Relaxed surfaces of BaBiO3 (P21/c)

Miller indices refer to the conventional cell with roughly a = 6.2 Å, b = 12.9 Å, c = 10.7 Å, beta = 125.3°. A slab's termination, or an adsorbate's site, needn't be the most stable one. Unless it was free, the lattice is the bulk crystal's, which may come from another functional.

A (130) slab (32 Ba, 32 Bi and 96 O atoms), relaxed in r2SCAN with the first 54 atoms held:
160
Lattice="10.6533 0 0 0.1694 19.969 0 0 0 28.7795" pbc="T T F"
O 8.275 3.295 12.187
O 7.875 13.089 12.348
Ba 6.819 15.602 12.255
O 4.86 7.852 12.549
O 0.627 4.706 12.574
Bi 3.306 14.412 12.628
Ba 8.526 19.197 12.613
Ba 5.904 4.657 12.885
Bi 0.471 9.442 12.87
O 9.57 16.002 12.949
O 3.15 19.148 12.924
Ba 7.611 8.252 13.243
O 6.556 10.766 13.15
O 5.986 0.59 13.312
Bi 2.19 3.35 13.538
O 4.243 16.569 13.62
Bi 5.076 18.521 13.552
O 2.181 8.122 13.65
O 4.869 13.235 13.803
Ba 10.245 13.55 13.807
O 0.938 1.563 13.87
O 3.455 5.509 13.954
O 8.782 5.509 13.953
Ba 1.492 17.186 14.131
O 6.923 17.609 14.071
O 0.951 11.153 14.203
Bi 6.796 12.511 14.317
Bi 4.027 7.458 14.462
Ba 9.331 2.783 14.649
O 9.872 8.816 14.576
O 3.9 2.36 14.709
O 2.041 14.46 14.826
O 7.368 14.46 14.826
O 9.885 18.406 14.909
Ba 0.578 6.419 14.972
O 5.954 6.734 14.976
O 8.642 11.847 15.129
Bi 5.746 1.448 15.228
O 6.58 3.4 15.159
Bi 8.633 16.619 15.241
Ba 3.211 11.717 15.536
O 4.837 19.379 15.468
O 4.267 9.203 15.629
O 1.253 3.967 15.831
O 7.673 0.821 15.856
Bi 10.352 10.527 15.91
Ba 4.918 15.312 15.894
Ba 2.297 0.772 16.166
Bi 7.516 5.557 16.151
O 5.962 12.117 16.23
O 10.196 15.263 16.205
O 2.948 6.88 16.431
Ba 4.004 4.367 16.525
O 2.548 16.674 16.593
Bi 0.483 15.291 8.09
O 0.544 10.148 8.232
Ba 6.026 10.131 8.278
O 7.059 7.773 8.458
O 9.643 2.02 8.63
Bi 5.253 4.234 8.607
O 3.491 11.136 8.721
O 1.941 14.041 8.67
O 3.75 2.914 8.805
Bi 2.291 9.312 8.882
Ba 7.475 14.048 8.923
O 4.889 18.901 8.891
O 1.451 7.442 8.953
O 0.928 16.992 9.166
Ba 10.323 19.527 9.198
O 8.442 11.685 9.316
O 6.389 16.16 9.313
Ba 9.543 8.288 9.396
O 4.208 8.559 9.436
Bi 6.725 18.182 9.416
Ba 1.297 3.039 9.523
Bi 3.924 13.245 9.506
O 9.9 14.77 9.733
O 6.526 3.121 9.865
Ba 0.449 12.012 9.951
O 2.015 0.071 10.1
O 9.635 4.402 10.087
O 4.641 5.383 10.243
Bi 5.957 7.312 10.18
O 5.855 12.13 10.229
Bi 8.506 2.466 10.274
Ba 3.383 17.44 10.325
O 7.695 0.559 10.363
Ba 4.778 1.069 10.452
O 8.86 17.552 10.471
O 6.885 9.432 10.748
O 1.834 9.685 10.863
O 4.478 14.941 10.982
Bi 10.477 16.497 11.132
Bi 7.626 11.323 11.216
O 2.857 12.698 11.236
O 10.28 1.261 11.281
Ba 2.4 6.717 11.286
O 7.509 6.261 11.453
O 5.849 18.254 11.52
O 2.609 2.233 11.742
Ba 4.234 10.346 11.74
O 10.216 7.257 11.762
O 9.487 10.556 11.752
Bi 9.361 5.33 11.937
O 1.551 15.643 11.85
O 0.511 18.48 11.924
Bi 1.399 0.449 12.015
Bi 1.462 14.639 16.843
Bi 9.423 19.52 16.765
O 10.312 1.489 16.855
O 9.272 4.326 16.929
O 1.336 9.413 17.027
Ba 6.589 9.623 17.039
O 0.607 12.712 17.017
O 8.214 17.736 17.038
O 4.974 1.715 17.26
O 3.314 13.708 17.326
O 7.966 7.271 17.543
Ba 8.422 13.252 17.494
O 0.542 18.708 17.499
Bi 0.346 3.472 17.648
Bi 3.197 8.646 17.564
O 6.345 5.027 17.797
O 8.989 10.284 17.916
O 3.938 10.537 18.032
O 1.963 2.417 18.308
Ba 6.045 18.9 18.328
O 3.128 19.41 18.416
Ba 7.439 2.529 18.454
O 6.182 14.585 18.537
Bi 2.317 17.503 18.506
O 4.968 7.839 18.55
Bi 4.866 12.657 18.599
O 1.188 15.567 18.692
O 8.808 19.898 18.68
Ba 10.373 7.957 18.829
O 4.297 16.848 18.914
O 0.922 5.199 19.047
Bi 6.899 6.724 19.273
O 6.614 11.41 19.344
Ba 9.526 16.93 19.257
Bi 4.097 1.787 19.364
Ba 1.28 11.681 19.384
O 4.433 3.809 19.467
O 2.381 8.284 19.463
Ba 0.5 0.442 19.581
O 9.894 2.977 19.613
O 9.371 12.527 19.827
O 5.933 1.068 19.889
Ba 3.348 5.921 19.856
Bi 8.531 10.657 19.898
O 7.073 17.055 19.975
O 8.882 5.928 20.11
O 7.332 8.833 20.059
O 1.18 17.949 20.15
Bi 5.57 15.735 20.172
O 3.764 12.196 20.321
Ba 4.797 9.838 20.502
O 10.279 9.821 20.548
Bi 10.34 4.678 20.69

A (13-1) slab (24 Ba, 24 Bi and 72 O atoms), relaxed in r2SCAN with the first 44 atoms held:
120
Lattice="8.6893 0 0 -0.1528 22.7127 0 0 0 26.2734" pbc="T T F"
O 2.179 5.848 11.3
Ba 2.087 12.056 11.278
Ba 6.368 12.07 11.437
O 4.442 14.192 11.465
O 8.401 20.393 11.644
Ba 1.998 16.03 11.69
Ba 6.406 16.174 11.76
O 4.301 20.499 11.776
O 8.374 14.352 11.889
O 0.163 1.051 12.162
O 4.083 17.617 12.275
Ba 1.978 21.943 12.291
O -0.017 17.724 12.407
Ba 6.385 22.086 12.361
O 4.095 1.211 12.586
Ba 2.168 3.333 12.614
Ba 6.45 3.347 12.773
O 6.357 9.555 12.751
Bi 8.594 9.123 12.882
Bi 4.277 9.175 12.923
O 4.054 11.287 12.934
O 4.404 6.87 13.137
O 2.177 9.083 13.219
O 0.123 11.626 13.234
O 8.504 6.955 13.283
O 1.987 13.906 13.572
Bi 4.21 19.351 13.659
Bi 8.527 19.371 13.722
O 1.939 19.681 13.741
O 6.496 13.3 13.847
Bi 4.224 13.63 13.929
Bi 8.597 13.61 13.866
O 6.447 19.076 14.016
O 0.084 3.314 14.305
O 6.411 1.186 14.369
O 8.312 21.356 14.354
O 4.183 3.399 14.451
Bi -0.007 1.146 14.706
Bi 4.31 1.094 14.665
O 4.38 21.695 14.654
O 2.23 0.714 14.836
Ba 2.137 6.922 14.815
Ba 6.419 6.936 14.974
O 4.493 9.058 15.002
Ba 6.381 17.208 8.215
O 4.416 2.942 8.303
Ba 2.078 20.925 8.326
O 8.62 2.825 8.493
O 4.45 19.546 8.522
O 8.298 19.453 8.475
Ba 2.177 4.21 8.755
Ba 6.385 21.294 8.806
Ba 6.531 4.246 8.941
O 4.019 22.485 8.91
O 0.294 6.254 9.08
O 4.096 6.491 9.083
Ba 2.122 8.155 9.235
O 6.428 14.642 9.26
O 0.134 22.394 9.262
Bi 4.256 14.039 9.388
O 4.372 11.962 9.633
Bi 8.55 14.096 9.572
Ba 6.412 8.723 9.701
O 2.035 14.2 9.746
O 4.303 16.803 9.667
O 8.443 12.042 9.818
O 8.484 16.744 9.843
Bi 4.314 1.592 9.882
Bi 0.063 1.524 10.071
O 2.111 2.068 10.281
O 2.039 19.122 10.283
O 6.635 1.502 10.362
O 6.376 18.626 10.428
Bi -0.101 18.736 10.396
Bi 4.177 18.727 10.4
O 6.499 6.459 10.81
O 0.069 8.381 10.752
O 4.142 8.541 10.891
O 4.542 4.207 11.124
Bi 4.318 6.227 11.141
Bi -0.012 6.221 11.159
O 8.436 4.208 11.26
O 8.444 15.297 15.073
O 8.501 9.172 15.236
Ba 2.08 10.95 15.277
Ba 6.461 11.063 15.505
O 4.335 15.256 15.472
O 0.014 12.624 15.847
O 0.104 18.653 15.793
O 3.947 18.658 15.785
O 4.169 12.511 15.883
Ba 6.391 17.026 15.924
O 6.505 4.366 15.981
Ba 2.047 16.751 16.11
Ba 2.064 20.836 16.103
Bi 8.603 4.019 16.375
O 4.191 6.346 16.409
O 0.042 6.449 16.396
Bi 4.394 3.966 16.477
O 4.421 1.556 16.69
O 2.188 8.733 16.727
Ba 6.332 21.626 16.673
O 8.549 1.747 16.76
O 2.152 3.762 16.867
O 6.377 8.624 17.013
Bi 8.515 14.36 17.072
Bi -0.03 8.369 17.192
Bi 4.249 8.219 17.32
Bi 4.296 14.16 17.277
O 6.539 13.779 17.365
O 1.882 14.289 17.363
O 8.369 16.303 17.634
O 6.312 19.112 17.594
O 0.009 21.056 17.714
Ba 2.107 1.351 17.776
O 4.414 16.815 17.93
O 2.102 18.722 17.946
Bi 4.213 18.837 17.865
O 4.094 20.869 17.946
Bi 8.557 19.016 18.025

A (13-1) slab (24 Ba, 24 Bi and 72 O atoms), relaxed in r2SCAN with the first 44 atoms held:
120
Lattice="8.6893 0 0 -0.1528 22.7127 0 0 0 26.2734" pbc="T T F"
O 2.179 5.848 11.3
Ba 2.087 12.056 11.278
Ba 6.368 12.07 11.437
O 4.442 14.192 11.465
O 8.401 20.393 11.644
Ba 1.998 16.03 11.69
Ba 6.406 16.174 11.76
O 4.301 20.499 11.776
O 8.374 14.352 11.889
O 0.163 1.051 12.162
O 4.083 17.617 12.275
Ba 1.978 21.943 12.291
O -0.017 17.724 12.407
Ba 6.385 22.086 12.361
O 4.095 1.211 12.586
Ba 2.168 3.333 12.614
Ba 6.45 3.347 12.773
O 6.357 9.555 12.751
Bi 8.594 9.123 12.882
Bi 4.277 9.175 12.923
O 4.054 11.287 12.934
O 4.404 6.87 13.137
O 2.177 9.083 13.219
O 0.123 11.626 13.234
O 8.504 6.955 13.283
O 1.987 13.906 13.572
Bi 4.21 19.351 13.659
Bi 8.527 19.371 13.722
O 1.939 19.681 13.741
O 6.496 13.3 13.847
Bi 4.224 13.63 13.929
Bi 8.597 13.61 13.866
O 6.447 19.076 14.016
O 0.084 3.314 14.305
O 6.411 1.186 14.369
O 8.312 21.356 14.354
O 4.183 3.399 14.451
Bi -0.007 1.146 14.706
Bi 4.31 1.094 14.665
O 4.38 21.695 14.654
O 2.23 0.714 14.836
Ba 2.137 6.922 14.815
Ba 6.419 6.936 14.974
O 4.493 9.058 15.002
Ba 6.384 17.196 8.222
O 4.424 2.922 8.31
Ba 2.074 20.928 8.322
O 8.622 2.821 8.496
O 8.304 19.461 8.478
O 4.45 19.556 8.515
Ba 2.182 4.214 8.777
Ba 6.391 21.302 8.808
Ba 6.535 4.253 8.941
O 4.009 22.472 8.981
O 0.296 6.255 9.082
O 4.093 6.489 9.082
Ba 2.121 8.157 9.238
O 0.142 22.391 9.25
O 6.427 14.684 9.32
Bi 4.255 14.038 9.385
Bi 8.556 14.084 9.534
O 4.379 11.959 9.632
Ba 6.412 8.727 9.703
O 4.286 16.81 9.669
O 8.438 12.034 9.811
O 2.034 14.197 9.813
O 8.494 16.754 9.838
Bi 4.319 1.596 9.906
Bi 0.066 1.516 10.067
O 6.629 1.448 10.344
O 2.122 2.049 10.285
O 2.042 19.138 10.289
O 6.372 18.632 10.425
Bi -0.098 18.739 10.395
Bi 4.175 18.733 10.39
O 6.5 6.456 10.804
O 0.067 8.382 10.755
O 4.143 8.54 10.891
O 4.534 4.203 11.101
Bi 4.319 6.226 11.142
O 8.443 4.204 11.242
Bi -0.012 6.22 11.162
O 8.446 15.294 15.075
O 8.508 9.166 15.239
Ba 2.077 10.946 15.276
O 6.528 4.443 15.541
Ba 6.464 11.057 15.501
O 4.33 15.253 15.458
O 3.953 18.635 15.727
O 0.093 18.621 15.763
O 4.168 12.512 15.88
O 0.013 12.624 15.851
Ba 6.394 16.997 15.889
Ba 2.039 16.735 16.052
Ba 2.049 20.875 16.135
Bi 8.468 4.067 16.356
O 0.025 6.418 16.393
O 4.206 6.356 16.425
Bi 4.413 3.999 16.467
O 4.436 1.472 16.688
O 8.503 1.616 16.729
O 2.213 3.79 16.723
O 2.179 8.729 16.727
Ba 6.332 21.676 16.714
O 6.392 8.647 17.039
Bi 8.517 14.36 17.075
Bi -0.034 8.351 17.192
Bi 4.254 8.243 17.302
Bi 4.287 14.166 17.274
O 6.533 13.804 17.364
O 1.889 14.3 17.354
O 8.375 16.31 17.628
O 6.308 19.078 17.558
Ba 2.109 1.536 17.738
O -0.024 20.99 17.713
Bi 4.216 18.812 17.83
O 4.408 16.79 17.881
O 2.108 18.696 17.883
O 4.102 20.831 17.941
Bi 8.541 18.957 17.998

A (23-1) slab (40 Ba, 40 Bi and 120 O atoms), relaxed in r2SCAN with the first 74 atoms held:
200
Lattice="16.7713 0 0 6.7123 17.1483 0 0 0 27.8436" pbc="T T F"
Ba 7.489 1.097 11.857
Bi 13.189 5.562 11.927
O 5.668 4.861 11.971
Ba 17.492 5.536 12.02
O 5.347 8.023 12.047
O 14.638 15.094 12.004
O 1.292 2.796 12.204
O 10.583 9.866 12.161
Ba 15.208 12.354 12.187
O 10.262 13.029 12.237
Bi 19.511 12.328 12.281
Bi 9.431 8.106 12.45
Ba 8.44 16.792 12.351
O 4.81 10.85 12.483
O 11.726 3.921 12.591
O 14.993 4.493 12.662
O 8.557 6.197 12.754
O 15.45 9.638 12.912
Bi 4.275 6.229 13
Bi 10.869 2.045 13.097
O 3.656 1.511 13.222
O 9.018 3.016 13.217
Ba 12.047 14.791 13.192
O 21.999 16.184 13.2
O 9.881 0.181 13.317
Ba 15.331 1.9 13.269
O 18.292 10.701 13.318
O 19.154 7.866 13.417
Ba 12.841 8.982 13.366
O 7.745 9.372 13.413
O 12.886 11.846 13.434
Ba 6.066 13.24 13.443
Bi 17.303 8.837 13.538
Bi 7.126 4.653 13.635
O 12.722 1.244 13.722
O 2.844 4.685 13.881
O 13.179 6.389 13.973
O 16.446 6.961 14.043
O 6.591 0.032 14.152
Bi 1.97 2.777 14.185
Ba 9.673 11.238 14.284
O 10.11 8.086 14.431
O 7.852 15.001 14.398
Bi 15.373 15.702 14.354
Ba 19.676 15.677 14.447
O 0.818 1.016 14.474
O 6.054 2.859 14.588
Ba 10.68 5.346 14.614
O 20.247 12.937 14.631
Bi 14.983 5.32 14.708
O 5.733 6.022 14.664
Ba 3.912 9.785 14.778
Bi 4.903 1.098 14.877
O 17.053 3.842 14.91
O 13.91 14.062 15.019
O 17.177 14.633 15.089
O 10.741 16.337 15.181
O 10.922 2.63 15.34
Bi 6.459 16.37 15.427
Bi 13.053 12.186 15.524
Ba 7.519 7.783 15.619
O 17.47 9.177 15.627
O 5.84 11.651 15.649
O 11.202 13.156 15.645
O 13.763 3.694 15.745
O 12.065 10.322 15.744
Ba 17.515 12.041 15.696
O 14.626 0.859 15.845
Ba 8.313 1.975 15.793
O 3.217 2.364 15.84
O 8.358 4.839 15.862
Ba 18.309 6.232 15.87
Bi 12.775 1.83 15.965
Bi 9.31 14.794 16.062
Bi 9.566 1.224 8.335
Bi 6.364 2.641 8.279
O 12.983 15.448 8.316
Bi 19.896 16.018 8.36
O 10.725 2.923 8.512
Ba 14.106 11.392 8.513
Ba 7.695 15.759 8.577
O 11.369 0.051 8.651
Bi 2.827 5.865 8.722
O 4.099 7.495 8.715
O 14.876 8.469 8.8
Ba 15.691 5.752 8.856
Ba 8.646 10.469 8.914
O 19.188 14.196 8.879
O 5.478 4.305 8.968
O 17.839 6.879 9.027
O 11.685 10.325 8.969
O 7.638 13.143 9.001
O 15.438 2.706 9.055
O 22.027 15.383 9.082
Bi 11.338 16.495 9.207
O 15.758 13.838 9.296
Bi 17.704 12.601 9.427
O 1.833 1.011 9.462
O 8.033 2.65 9.53
Ba 12.36 8.017 9.497
O 5.309 1.404 9.606
Ba 12.897 2.252 9.645
O 10.083 12.29 9.645
Ba 5.119 12.571 9.561
O 17.818 4.139 9.741
O 6.102 10.073 9.775
O 15.289 16.877 9.842
Ba 6.126 6.609 9.92
Bi 17.138 2.256 10.042
O 12.955 4.92 10.011
Bi 14.164 15.018 9.976
O 16.159 10.906 10.094
O 19.49 11.502 10.298
O 13.275 13.041 10.332
O 9.552 15.29 10.293
O 20.101 16.728 10.436
Ba 9.907 4.256 10.57
Ba 19.723 8.832 10.574
O 8.262 8.52 10.72
Bi 15.458 9.028 10.716
Bi 8.762 13.389 10.781
Ba 3.838 3.205 10.948
O 3.235 5.824 10.86
O 13.6 9.925 10.941
Bi 11.653 11.512 10.88
O 12.399 16.108 10.904
Ba 17.434 16.023 10.981
O 16.238 0.608 11.107
O 10.735 1.711 11.091
O 14.481 7.051 11.154
Bi 21.878 15.818 11.154
O 7.018 14.798 11.294
O 17.252 8.27 11.412
O 17.704 13.317 11.436
O 20.975 13.987 11.641
O 11.392 6.868 11.72
O 7.573 11.798 11.703
Bi 6.487 9.798 11.763
O 21.847 14.814 16.115
O 14.934 11.327 16.279
O 18.552 16.98 16.292
O 15.546 16.409 16.426
O 8.757 10.1 16.619
O 8.353 12.944 16.585
Bi 21.003 12.945 16.553
O 5.583 1.102 16.79
Ba 5.07 4.204 16.782
O 3.433 8.28 16.829
Bi 10.877 8.662 16.806
Ba 15.143 8.463 16.885
O 19.656 11.23 16.977
O 7.905 16.131 16.994
O 15.698 5.798 17.051
Bi 17.296 15.441 17.133
Ba 16.165 2.878 17.246
Bi 7.075 11.254 17.3
O 19.36 14.116 17.315
O 9.529 6.995 17.419
Ba 13.035 15.731 17.481
O 12.581 7.616 17.589
O 6.224 9.322 17.566
Bi 18.539 9.37 17.715
O 13.083 12.783 17.689
Bi 8.495 5.111 17.905
O 16.556 13.649 17.877
O 10.224 14.913 17.91
O 12.693 2.073 17.992
O 7.244 3.399 18.009
O 17.411 7.744 18.041
Ba 3.263 0.758 18.095
Ba 10.513 12.107 18.106
O 18.072 4.294 18.245
Ba 12.916 4.865 18.201
O 17.164 10.838 18.22
O 5.449 12.567 18.193
O 3.715 5.999 18.279
Bi 14.9 11.881 18.342
Ba 20.561 16.519 18.33
O 7.032 6.434 18.437
Bi 4.564 8 18.607
O 10.141 4.198 18.666
O 8.187 0.796 18.826
O 10.808 9.47 18.774
O 14.077 9.926 18.83
O 4.011 3.069 18.974
O 17.87 16.135 18.958
Bi 16.175 5.776 19.15
O 7.983 11.407 19.129
Ba 7.252 14.414 19.097
Ba 10.466 1.529 19.226
O 15.055 4.029 19.177
Ba 8.339 8.716 19.22
Ba 18.628 12.661 19.233
O 5.36 0.188 19.348
O 19.79 9.335 19.361
O 14.327 6.915 19.469
Bi 6.587 1.815 19.572
Bi 2.829 4.613 19.584
Bi 12.866 8.437 19.581
O 22.385 15.869 19.607
